Relaxed surfaces of GeTi2Te2 (P-3c1)

Miller indices refer to the conventional cell with roughly a = 9.8 Å, c = 20.1 Å. A slab's termination, or an adsorbate's site, needn't be the most stable one. Unless it was free, the lattice is the bulk crystal's, which may come from another functional.

A (0001) slab (14 Ge, 28 Te and 28 Ti atoms), relaxed in r2SCAN+D4:
70
Lattice="9.8163 0 0 -4.9082 8.5012 0 0 0 31.1579" pbc="T T F"
Te 5.608 0.81 7.339
Te -0.7 2.024 7.336
Te 2.806 3.24 7.339
Te 6.311 4.452 7.339
Te 0 5.667 7.339
Te 3.505 6.883 7.336
Te -2.805 8.096 7.336
Ti 7.713 0.406 9.077
Ti 1.403 1.619 9.077
Ti 4.908 2.834 9.082
Ti -1.401 4.045 9.079
Ti 2.105 5.266 9.079
Ti 5.608 6.477 9.077
Ti -0.705 7.692 9.079
Ge 0 0 10.548
Ge 0.707 3.645 10.548
Ge -2.105 6.067 10.548
Ge 1.399 7.291 10.548
Ge 3.504 1.216 10.551
Ge 7.012 2.426 10.551
Ge 4.209 4.859 10.551
Ti 5.601 0.812 12.022
Ti -0.694 2.03 12.014
Ti 2.811 3.244 12.022
Ti 6.312 4.445 12.022
Ti 0 5.667 12.013
Ti 3.497 6.885 12.014
Ti -2.803 8.087 12.014
Te 7.713 0.418 13.74
Te 1.413 1.613 13.74
Te 5.598 6.471 13.74
Te 4.908 2.834 13.769
Te -1.393 4.051 13.759
Te 2.097 5.269 13.759
Te -0.704 7.682 13.759
Te 4.204 0.819 17.398
Te 0.69 2.03 17.418
Te 7.005 3.232 17.398
Te 3.515 4.451 17.398
Te 0 5.667 17.388
Te -3.495 6.889 17.418
Te 2.805 8.084 17.418
Ti 2.105 0.414 19.144
Ti 8.405 1.616 19.144
Ti 4.908 2.834 19.145
Ti 1.404 4.056 19.136
Ti -2.097 5.257 19.136
Ti 4.214 6.471 19.144
Ti 0.693 7.689 19.136
Ge 0 0 20.61
Ge 6.307 1.21 20.61
Ge 2.803 2.434 20.61
Ge -0.699 3.642 20.607
Ge 5.615 4.857 20.61
Ge 2.104 6.075 20.607
Ge -1.405 7.286 20.607
Ti 4.203 0.81 22.079
Ti 0.7 2.024 22.081
Ti 7.014 3.236 22.079
Ti 3.508 4.456 22.079
Ti 0 5.667 22.076
Ti -3.505 6.883 22.081
Ti 2.805 8.095 22.081
Te 2.103 0.405 23.822
Te 8.414 1.619 23.822
Te 4.908 2.834 23.819
Te 1.403 4.05 23.819
Te -2.102 5.262 23.819
Te 4.208 6.477 23.822
Te 0.7 7.691 23.819
